Relaxed surfaces of AsAc6S5 (P-3m1)

Miller indices refer to the conventional cell with roughly a = 4.4 Å, c = 21.3 Å. A slab's termination, or an adsorbate's site, needn't be the most stable one. Unless it was free, the lattice is the bulk crystal's, which may come from another functional.

A (01-14) slab (24 Ac, 4 As and 20 S atoms), relaxed in r2SCAN:
48
Lattice="4.365 0 0 0 26.0614 0 0 0 25.195" pbc="T T F"
As 0 26.035 7.772
S 0 4.505 7.893
S 0 17.314 7.885
S 0 21.593 7.881
Ac 2.183 2.217 7.975
S 0 8.781 7.992
S 0 13.051 7.966
Ac 2.183 23.817 8.012
Ac 2.183 19.447 8.141
Ac 2.183 6.654 8.209
Ac 2.183 15.198 8.197
Ac 2.183 10.92 8.254
As 2.183 2.197 10.989
Ac 0 17.376 11.021
Ac 0 21.634 11.003
S 2.183 23.802 10.965
Ac 0 26.009 11.013
Ac 0 4.449 11.069
S 2.183 6.645 11.12
Ac 0 8.804 11.137
Ac 0 13.088 11.103
S 2.183 15.229 11.126
S 2.183 19.515 11.063
S 2.183 10.945 11.171
S 0 21.697 14.024
Ac 2.183 2.131 14.126
S 0 13.126 14.132
S 0 17.412 14.069
Ac 2.183 19.553 14.092
Ac 2.183 23.837 14.058
S 0 25.996 14.075
As 0 4.382 14.206
Ac 2.183 6.632 14.182
S 0 8.839 14.23
Ac 2.183 11.007 14.192
Ac 2.183 15.265 14.174
Ac 0 21.721 16.941
Ac 0 17.444 16.998
Ac 0 25.987 16.986
Ac 0 13.194 17.054
Ac 0 4.363 17.22
Ac 0 8.824 17.183
S 2.183 19.59 17.229
S 2.183 23.86 17.203
S 2.183 2.075 17.302
S 2.183 11.048 17.314
S 2.183 15.327 17.31
As 2.183 6.607 17.423

A (01-14) slab with Ac10S10 beyond the crystal's formula (46 Ac, 6 As and 40 S atoms), relaxed in r2SCAN:
92
Lattice="4.365 0 0 0 52.1228 0 0 0 25.195" pbc="T T F"
S 0 43.124 7.602
Ac 2.183 45.28 7.744
S 0 47.153 7.729
As 0 25.965 7.836
S 0 38.907 7.758
S 0 30.455 7.861
S 0 34.693 7.883
Ac 2.183 2.676 7.969
S 0 4.807 8.01
S 0 21.57 8.007
Ac 2.183 28.197 7.988
Ac 2.183 41.028 7.971
S 0 17.336 8.13
Ac 2.183 23.759 8.113
Ac 2.183 32.591 8.144
Ac 2.183 36.817 8.096
S 0 8.978 8.238
S 0 13.149 8.304
Ac 2.183 19.46 8.338
Ac 2.183 6.884 8.472
Ac 2.183 15.251 8.504
Ac 2.183 11.047 8.617
Ac 0 47.757 10.596
Ac 0 43.281 10.745
S 2.183 45.529 10.668
S 2.183 49.903 10.717
Ac 0 52.103 10.752
As 2.183 2.243 10.907
Ac 0 39.054 10.895
S 2.183 41.178 10.897
As 2.183 28.235 11.008
Ac 0 30.474 11.045
Ac 0 34.789 11.024
S 2.183 36.918 11.027
Ac 0 21.66 11.133
S 2.183 23.816 11.076
Ac 0 26.003 11.071
S 2.183 32.65 11.063
Ac 0 4.526 11.161
Ac 0 17.446 11.274
S 2.183 19.561 11.273
S 2.183 6.716 11.434
Ac 0 8.882 11.394
Ac 0 13.153 11.438
S 2.183 15.289 11.428
S 2.183 11.011 11.566
S 0 47.691 13.629
S 0 43.413 13.767
Ac 2.183 45.55 13.757
Ac 2.183 49.821 13.801
S 0 51.987 13.761
S 0 39.141 13.922
Ac 2.183 41.257 13.921
Ac 2.183 2.054 14.034
S 0 26.052 14.133
Ac 2.183 32.7 14.124
S 0 34.887 14.119
Ac 2.183 37.042 14.062
S 0 21.784 14.168
Ac 2.183 23.914 14.171
Ac 2.183 28.228 14.15
As 0 30.467 14.188
As 0 4.337 14.288
S 0 17.525 14.298
Ac 2.183 19.648 14.3
Ac 2.183 6.6 14.443
Ac 2.183 15.422 14.45
S 0 8.8 14.478
S 0 13.173 14.527
Ac 2.183 10.946 14.599
Ac 0 47.655 16.578
Ac 0 43.452 16.691
Ac 0 51.818 16.723
Ac 0 39.243 16.857
S 2.183 45.553 16.891
S 2.183 49.725 16.957
Ac 0 21.885 17.099
Ac 0 26.112 17.052
Ac 0 34.944 17.082
S 2.183 41.367 17.065
S 2.183 1.773 17.185
Ac 0 3.903 17.226
Ac 0 17.674 17.224
Ac 0 30.506 17.207
S 2.183 37.133 17.188
S 2.183 24.009 17.312
S 2.183 28.247 17.334
S 2.183 19.796 17.437
As 2.183 32.737 17.359
S 2.183 11.549 17.466
Ac 0 13.423 17.451
S 2.183 15.579 17.593

A (01-14) slab with Ac12S10 beyond the crystal's formula (48 Ac, 6 As and 40 S atoms), relaxed in r2SCAN:
94
Lattice="4.365 0 0 0 52.1228 0 0 0 25.195" pbc="T T F"
As 0 26.037 7.774
S 0 47.652 7.833
S 0 4.498 7.902
S 0 13.051 7.941
S 0 17.319 7.882
S 0 21.596 7.863
S 0 30.57 7.893
S 0 43.392 7.912
Ac 2.183 2.317 8.037
S 0 8.781 7.972
Ac 2.183 23.815 8.008
Ac 2.183 28.281 7.974
S 0 34.85 7.995
S 0 39.12 7.963
Ac 2.183 19.456 8.138
Ac 2.183 45.549 8.14
Ac 2.183 49.793 8.117
Ac 2.183 6.637 8.222
Ac 2.183 10.927 8.24
Ac 2.183 15.191 8.183
Ac 2.183 32.72 8.209
Ac 2.183 41.258 8.208
Ac 2.183 36.99 8.256
As 2.183 2.193 10.999
Ac 0 17.372 11.016
Ac 0 21.638 10.987
S 2.183 23.804 10.967
Ac 0 26.008 11.009
As 2.183 28.26 10.987
Ac 0 43.431 11.042
Ac 0 47.749 10.956
Ac 0 52.049 10.954
Ac 0 4.453 11.072
Ac 0 8.809 11.114
Ac 0 13.08 11.073
S 2.183 15.225 11.116
S 2.183 19.515 11.062
Ac 0 30.513 11.067
S 2.183 32.709 11.122
Ac 0 34.868 11.138
Ac 0 39.155 11.1
S 2.183 41.297 11.137
S 2.183 45.581 11.077
S 2.183 49.874 11.061
S 2.183 6.651 11.17
S 2.183 10.942 11.179
S 2.183 37.007 11.179
S 0 21.695 14.016
S 0 47.761 14.016
S 0 52.051 14.025
Ac 2.183 2.127 14.123
S 0 8.829 14.134
S 0 13.122 14.118
S 0 17.406 14.058
Ac 2.183 19.547 14.095
Ac 2.183 23.835 14.057
S 0 25.994 14.073
Ac 2.183 28.189 14.128
S 0 39.188 14.133
S 0 43.478 14.079
Ac 2.183 45.622 14.122
Ac 2.183 49.893 14.081
As 0 4.386 14.196
Ac 2.183 6.654 14.241
Ac 2.183 10.954 14.239
Ac 2.183 15.272 14.154
As 0 30.442 14.208
Ac 2.183 32.694 14.186
S 0 34.898 14.228
Ac 2.183 37.064 14.208
Ac 2.183 41.33 14.179
Ac 0 21.712 16.939
Ac 0 17.445 16.987
Ac 0 25.983 16.986
Ac 0 43.512 17.012
Ac 0 47.776 16.955
Ac 0 52.066 16.973
Ac 0 8.909 17.078
Ac 0 13.153 17.055
Ac 0 39.247 17.057
Ac 0 4.263 17.158
S 2.183 19.583 17.232
S 2.183 23.853 17.2
Ac 0 30.422 17.221
Ac 0 34.888 17.187
S 2.183 49.921 17.224
S 2.183 2.082 17.293
S 2.183 15.31 17.283
S 2.183 28.132 17.302
S 2.183 37.107 17.332
S 2.183 41.383 17.313
S 2.183 45.652 17.254
S 2.183 11.051 17.362
As 2.183 32.666 17.421

A (01-14) slab with Ac8S10 beyond the crystal's formula (44 Ac, 6 As and 40 S atoms), relaxed in r2SCAN:
90
Lattice="4.365 0 0 0 52.1228 0 0 0 25.195" pbc="T T F"
As 0 26.057 7.77
S 0 9.056 7.876
S 0 17.432 7.903
S 0 21.663 7.865
S 0 30.542 7.879
S 0 38.981 7.925
S 0 43.198 7.868
S 0 5.054 8.019
S 0 13.245 8.012
Ac 2.183 23.849 8.011
Ac 2.183 28.283 7.969
S 0 34.77 7.982
Ac 2.183 45.355 8.038
Ac 2.183 6.906 8.069
S 0 47.225 8.066
Ac 2.183 15.349 8.239
Ac 2.183 19.551 8.16
Ac 2.183 32.664 8.206
Ac 2.183 36.891 8.235
Ac 2.183 41.09 8.191
Ac 2.183 11.124 8.287
Ac 0 4.262 10.866
S 2.183 6.676 11.011
Ac 0 8.971 11.037
Ac 0 21.702 10.993
S 2.183 23.853 10.974
Ac 0 26.036 11.01
As 2.183 28.266 10.987
Ac 0 43.284 11.012
S 2.183 45.509 10.962
Ac 0 47.732 10.971
As 2.183 2.054 11.132
Ac 0 17.481 11.05
S 2.183 19.601 11.096
Ac 0 30.498 11.066
S 2.183 32.672 11.123
Ac 0 34.812 11.128
Ac 0 39.062 11.068
S 2.183 41.185 11.118
S 2.183 49.868 11.065
S 2.183 11.066 11.21
Ac 0 13.188 11.151
S 2.183 15.327 11.16
S 2.183 36.932 11.169
Ac 0 52.011 11.227
Ac 2.183 6.692 13.968
S 0 21.771 14.026
S 0 43.376 14.035
Ac 2.183 45.515 14.044
S 0 47.636 13.985
As 0 4.526 14.063
S 0 8.834 14.13
S 0 17.518 14.077
Ac 2.183 19.64 14.127
Ac 2.183 23.89 14.067
S 0 26.031 14.072
Ac 2.183 28.204 14.129
S 0 39.102 14.099
Ac 2.183 41.221 14.145
Ac 2.183 10.971 14.224
S 0 13.193 14.233
Ac 2.183 15.418 14.183
As 0 30.437 14.208
Ac 2.183 32.667 14.185
S 0 34.85 14.221
Ac 2.183 37.001 14.202
Ac 2.183 49.731 14.158
S 0 52.027 14.184
Ac 2.183 2.317 14.329
Ac 0 47.579 16.908
Ac 0 17.612 17.004
Ac 0 21.811 16.96
Ac 0 26.038 16.989
Ac 0 39.152 17.035
Ac 0 43.354 16.956
S 2.183 11.478 17.13
Ac 0 51.797 17.126
S 2.183 1.525 17.176
Ac 0 13.348 17.157
S 2.183 23.932 17.213
Ac 0 30.419 17.226
Ac 0 34.853 17.184
S 2.183 45.458 17.184
S 2.183 15.505 17.327
S 2.183 19.722 17.27
S 2.183 28.16 17.316
S 2.183 37.04 17.33
S 2.183 41.27 17.292
S 2.183 49.647 17.319
As 2.183 32.645 17.425

A (01-14) slab with Ac6S8 beyond the crystal's formula (42 Ac, 6 As and 38 S atoms), relaxed in r2SCAN:
86
Lattice="4.365 0 0 0 52.1228 0 0 0 25.195" pbc="T T F"
As 0 26.003 7.804
S 0 38.916 7.812
S 0 9.037 7.895
S 0 30.484 7.872
S 0 34.702 7.912
S 0 5.03 8.003
S 0 13.233 8.002
S 0 21.614 7.974
Ac 2.183 28.229 7.981
Ac 2.183 41.067 7.977
S 0 42.946 7.965
Ac 2.183 6.88 8.069
S 0 17.412 8.05
Ac 2.183 23.81 8.085
Ac 2.183 32.61 8.159
Ac 2.183 36.822 8.161
Ac 2.183 11.123 8.264
Ac 2.183 19.508 8.296
Ac 2.183 15.328 8.368
Ac 0 4.254 10.866
S 2.183 41.275 10.9
Ac 0 43.486 10.854
S 2.183 45.628 10.924
S 2.183 6.656 10.993
S 2.183 23.828 11.05
Ac 0 26.014 11.044
As 2.183 28.245 11.001
Ac 0 39.037 10.968
S 2.183 49.853 10.978
As 2.183 2.045 11.134
Ac 0 8.937 11.066
S 2.183 11.042 11.142
Ac 0 21.682 11.112
Ac 0 30.476 11.057
S 2.183 32.66 11.078
Ac 0 34.812 11.057
S 2.183 36.928 11.079
Ac 0 13.164 11.164
Ac 0 17.432 11.194
S 2.183 19.558 11.215
Ac 0 47.747 11.183
S 2.183 15.293 11.308
Ac 0 52.005 11.25
Ac 2.183 6.698 13.945
S 0 43.409 13.887
Ac 2.183 10.955 14.012
S 0 39.144 13.98
Ac 2.183 41.271 14.001
Ac 2.183 45.538 14.031
As 0 4.535 14.061
S 0 21.775 14.116
Ac 2.183 23.891 14.138
S 0 26.043 14.117
Ac 2.183 28.226 14.139
S 0 34.875 14.145
Ac 2.183 37.02 14.083
S 0 47.661 14.053
Ac 2.183 49.766 14.129
S 0 8.849 14.217
Ac 2.183 19.665 14.227
As 0 30.457 14.194
Ac 2.183 32.689 14.151
S 0 52.047 14.202
Ac 2.183 2.326 14.329
S 0 13.074 14.271
Ac 2.183 15.217 14.341
S 0 17.427 14.295
Ac 0 43.374 16.827
Ac 0 39.195 16.899
Ac 0 47.579 16.931
Ac 0 21.881 17.034
Ac 0 26.093 17.036
Ac 0 34.893 17.11
S 2.183 41.29 17.145
Ac 0 51.823 17.126
S 2.183 1.55 17.192
S 2.183 15.756 17.23
Ac 0 17.636 17.218
Ac 0 30.474 17.214
S 2.183 37.089 17.221
S 2.183 45.47 17.193
S 2.183 24.001 17.283
S 2.183 28.218 17.323
S 2.183 49.666 17.3
S 2.183 19.787 17.383
As 2.183 32.7 17.391

A (01-14) slab with Ac12S10 beyond the crystal's formula (24 Ac, 2 As and 20 S atoms), relaxed in r2SCAN:
46
Lattice="4.365 0 0 0 26.0614 0 0 0 25.195" pbc="T T F"
S 0 21.592 7.825
S 0 4.501 7.903
S 0 13.055 7.943
S 0 17.334 7.907
Ac 2.183 2.32 8.037
S 0 8.785 7.982
Ac 2.183 19.493 8.134
Ac 2.183 23.734 8.113
Ac 2.183 6.638 8.231
Ac 2.183 10.934 8.245
Ac 2.183 15.19 8.195
Ac 0 21.69 10.949
As 2.183 2.194 10.998
Ac 0 17.361 11.04
Ac 0 25.991 10.951
Ac 0 4.453 11.074
Ac 0 8.805 11.127
Ac 0 13.09 11.08
S 2.183 15.23 11.126
S 2.183 19.517 11.069
S 2.183 23.817 11.051
S 2.183 6.65 11.177
S 2.183 10.944 11.181
S 0 21.697 14.014
S 0 25.992 14.018
Ac 2.183 2.127 14.121
S 0 8.824 14.144
S 0 13.124 14.127
S 0 17.411 14.069
Ac 2.183 19.551 14.115
Ac 2.183 23.836 14.068
As 0 4.386 14.197
Ac 2.183 6.65 14.244
Ac 2.183 10.951 14.246
Ac 2.183 15.28 14.155
Ac 0 17.451 17
Ac 0 21.707 16.951
Ac 0 26.004 16.964
Ac 0 8.907 17.082
Ac 0 13.149 17.061
Ac 0 4.26 17.158
S 2.183 23.856 17.213
S 2.183 2.079 17.292
S 2.183 15.307 17.288
S 2.183 19.586 17.253
S 2.183 11.049 17.37

A (01-14) slab with Ac10S10 beyond the crystal's formula (22 Ac, 2 As and 20 S atoms), relaxed in r2SCAN:
44
Lattice="4.365 0 0 0 26.0614 0 0 0 25.195" pbc="T T F"
S 0 17.135 7.859
S 0 21.154 7.936
Ac 2.183 2.518 7.979
S 0 4.643 7.971
Ac 2.183 19.291 7.977
S 0 8.812 8.062
S 0 12.968 8.067
Ac 2.183 15.06 8.27
Ac 2.183 6.735 8.36
Ac 2.183 10.884 8.399
Ac 0 21.721 10.816
As 2.183 2.206 10.936
S 2.183 19.523 10.902
S 2.183 23.849 10.887
Ac 0 26.021 10.85
Ac 0 17.301 11.019
Ac 0 4.471 11.123
Ac 0 8.8 11.223
Ac 0 13.062 11.205
S 2.183 15.183 11.18
S 2.183 6.651 11.329
S 2.183 10.926 11.343
S 0 21.716 13.852
S 0 25.99 13.866
S 0 17.458 14.015
Ac 2.183 19.58 13.99
Ac 2.183 23.841 13.972
Ac 2.183 2.109 14.072
Ac 2.183 15.341 14.176
As 0 4.374 14.259
Ac 2.183 6.62 14.345
S 0 8.793 14.308
S 0 13.118 14.293
Ac 2.183 10.921 14.379
Ac 0 21.757 16.796
Ac 0 25.907 16.835
Ac 0 17.581 16.925
S 2.183 19.674 17.128
S 2.183 23.829 17.133
S 2.183 1.937 17.224
Ac 0 4.061 17.216
Ac 0 13.35 17.219
S 2.183 11.487 17.259
S 2.183 15.506 17.336

A (01-14) slab with Ac8S10 beyond the crystal's formula (20 Ac, 2 As and 20 S atoms), relaxed in r2SCAN:
42
Lattice="4.365 0 0 0 26.0614 0 0 0 25.195" pbc="T T F"
S 0 8.956 7.817
S 0 17.298 7.9
S 0 4.964 7.983
Ac 2.183 6.813 8.019
S 0 13.121 7.95
Ac 2.183 19.451 8.082
S 0 21.314 8.117
Ac 2.183 11.02 8.22
Ac 2.183 15.204 8.226
Ac 0 4.245 10.85
S 2.183 6.621 10.967
Ac 0 8.896 10.979
S 2.183 19.545 11.008
Ac 0 21.745 11.037
As 2.183 2.059 11.147
S 2.183 10.985 11.143
Ac 0 13.104 11.094
S 2.183 15.224 11.134
Ac 0 17.333 11.06
S 2.183 23.852 11.121
Ac 0 25.972 11.263
Ac 2.183 6.669 13.932
As 0 4.521 14.048
S 0 8.789 14.074
Ac 2.183 15.308 14.135
S 0 17.417 14.061
Ac 2.183 19.538 14.101
S 0 21.656 14.052
Ac 2.183 10.897 14.158
S 0 13.096 14.187
Ac 2.183 23.745 14.217
S 0 26.02 14.228
Ac 2.183 2.335 14.345
Ac 0 17.437 16.969
Ac 0 21.622 16.975
S 2.183 11.327 17.078
Ac 0 13.19 17.113
S 2.183 1.615 17.212
S 2.183 19.52 17.245
Ac 0 25.828 17.176
S 2.183 15.343 17.295
S 2.183 23.686 17.378

A (01-14) slab with Ac6S8 beyond the crystal's formula (24 Ac, 3 As and 23 S atoms), relaxed in r2SCAN:
50
Lattice="4.365 0 0 0 26.0614 0 0 0 28.1968" pbc="T T F"
S 2.183 15.136 7.868
S 2.183 10.96 7.958
S 2.183 6.94 8.105
Ac 0 8.801 8.089
Ac 0 17.271 8.065
S 2.183 19.154 8.058
Ac 0 13.073 8.236
As 0 26.052 10.838
Ac 2.183 2.201 11.038
S 0 4.401 11.018
Ac 2.183 6.538 11.029
S 0 8.742 11.001
Ac 2.183 15.171 11.031
S 0 17.391 11.006
Ac 2.183 19.592 10.951
Ac 2.183 10.936 11.118
S 0 13.053 11.139
S 0 21.699 11.056
Ac 2.183 23.875 11.09
S 2.183 19.53 14.018
As 2.183 2.193 14.098
Ac 0 4.433 14.13
S 2.183 6.617 14.125
Ac 0 8.769 14.065
Ac 0 13.082 14.121
S 2.183 15.224 14.098
Ac 0 17.366 14.076
Ac 0 21.679 14.132
S 2.183 23.831 14.072
Ac 0 26.015 14.067
S 2.183 10.918 14.179
Ac 2.183 6.573 17.106
S 0 8.749 17.141
S 0 17.395 17.058
Ac 2.183 19.512 17.079
Ac 2.183 2.186 17.159
Ac 2.183 10.856 17.246
S 0 13.057 17.19
Ac 2.183 15.276 17.166
S 0 21.706 17.196
Ac 2.183 23.91 17.168
S 0 26.047 17.178
As 0 4.396 17.359
Ac 0 17.375 19.961
S 2.183 11.294 20.139
Ac 0 13.177 20.132
Ac 0 21.647 20.108
S 2.183 23.508 20.092
S 2.183 19.488 20.239
S 2.183 15.312 20.329

A (01-14) slab with Ac36S30 beyond the crystal's formula (48 Ac, 2 As and 40 S atoms), relaxed in r2SCAN:
90
Lattice="4.365 0 0 0 52.1228 0 0 0 25.195" pbc="T T F"
S 0 30.616 7.827
S 0 47.673 7.826
S 0 13.069 7.919
S 0 17.359 7.901
S 0 21.624 7.917
S 0 39.131 7.925
S 0 43.415 7.919
S 0 4.49 8.036
S 0 8.795 7.957
S 0 34.86 7.995
Ac 2.183 2.313 8.1
Ac 2.183 45.58 8.145
Ac 2.183 49.815 8.148
Ac 2.183 6.635 8.247
Ac 2.183 10.949 8.202
Ac 2.183 15.21 8.192
Ac 2.183 19.503 8.155
Ac 2.183 23.866 8.171
Ac 2.183 32.669 8.189
Ac 2.183 37.019 8.235
Ac 2.183 41.261 8.191
Ac 2.183 28.457 8.27
Ac 0 26.016 10.921
Ac 0 17.37 11.031
Ac 0 21.697 11.016
Ac 0 30.474 10.99
Ac 0 43.424 11.044
Ac 0 47.762 10.958
Ac 0 52.099 10.998
As 2.183 2.24 11.082
Ac 0 8.787 11.105
S 2.183 10.947 11.125
Ac 0 13.11 11.051
S 2.183 15.237 11.131
S 2.183 19.531 11.087
S 2.183 23.793 11.106
S 2.183 32.717 11.131
Ac 0 34.853 11.115
Ac 0 39.164 11.061
S 2.183 41.301 11.125
S 2.183 45.584 11.082
S 2.183 49.901 11.08
Ac 0 4.481 11.154
S 2.183 6.67 11.179
S 2.183 36.998 11.171
S 0 25.971 14.017
Ac 2.183 28.16 14.042
S 0 47.766 14.024
S 0 8.848 14.089
S 0 13.11 14.108
S 0 17.404 14.064
Ac 2.183 19.532 14.144
S 0 21.694 14.07
Ac 2.183 23.854 14.09
As 0 30.401 14.113
S 0 34.863 14.115
S 0 39.18 14.113
S 0 43.463 14.07
Ac 2.183 45.6 14.134
Ac 2.183 49.911 14.08
S 0 52.047 14.064
Ac 2.183 2.167 14.205
Ac 2.183 10.944 14.179
Ac 2.183 15.272 14.164
Ac 2.183 32.665 14.197
Ac 2.183 37.002 14.237
Ac 2.183 41.34 14.151
Ac 2.183 6.626 14.274
Ac 0 4.184 16.925
Ac 0 26.007 16.948
Ac 0 8.775 17.024
Ac 0 13.138 17.04
Ac 0 17.431 17.003
Ac 0 21.692 16.993
Ac 0 34.949 17.047
Ac 0 39.184 17.05
Ac 0 43.503 17.004
Ac 0 47.745 16.96
Ac 0 52.095 17.006
Ac 0 30.328 17.095
S 2.183 23.847 17.238
S 2.183 28.151 17.159
S 2.183 49.904 17.201
S 2.183 11.017 17.278
S 2.183 15.282 17.294
S 2.183 19.572 17.276
S 2.183 41.349 17.276
S 2.183 45.633 17.27
S 2.183 2.025 17.368
S 2.183 37.091 17.37
